Relaxed crystal structures

HgS (P63mc), relaxed in r2SCAN:
{"group": "P6_3mc", "cell": {"a": 4.192, "c": 34.224}, "sites": [["Hg", "2a", 0, 0, 0], ["Hg", "2a", 0, 0, 0.2], ["Hg", "2b", "1/3", "2/3", 0.1], ["Hg", "2b", "1/3", "2/3", 0.4], ["Hg", "2b", "1/3", "2/3", 0.8], ["S", "2a", 0, 0, 0.075], ["S", "2a", 0, 0, 0.2751], ["S", "2b", "1/3", "2/3", 0.1751], ["S", "2b", "1/3", "2/3", 0.4751], ["S", "2b", "1/3", "2/3", 0.8751]]}

ZnO (P63mc), relaxed in r2SCAN:
{"group": "P6_3mc", "cell": {"a": 3.222, "c": 26.246}, "sites": [["Zn", "2a", 0, 0, 0], ["Zn", "2a", 0, 0, 0.1999], ["Zn", "2b", "1/3", "2/3", 0.1], ["Zn", "2b", "1/3", "2/3", 0.4], ["Zn", "2b", "1/3", "2/3", 0.7999], ["O", "2a", 0, 0, 0.0752], ["O", "2a", 0, 0, 0.275], ["O", "2b", "1/3", "2/3", 0.175], ["O", "2b", "1/3", "2/3", 0.4751], ["O", "2b", "1/3", "2/3", 0.8751]]}

HgO (P63mc), relaxed in r2SCAN:
{"group": "P6_3mc", "cell": {"a": 3.771, "c": 28.312}, "sites": [["Hg", "2a", 0, 0, 0], ["Hg", "2a", 0, 0, 0.1998], ["Hg", "2b", "1/3", "2/3", 0.0997], ["Hg", "2b", "1/3", "2/3", 0.4], ["Hg", "2b", "1/3", "2/3", 0.7998], ["O", "2a", 0, 0, 0.0849], ["O", "2a", 0, 0, 0.2844], ["O", "2b", "1/3", "2/3", 0.1835], ["O", "2b", "1/3", "2/3", 0.4847], ["O", "2b", "1/3", "2/3", 0.8845]]}
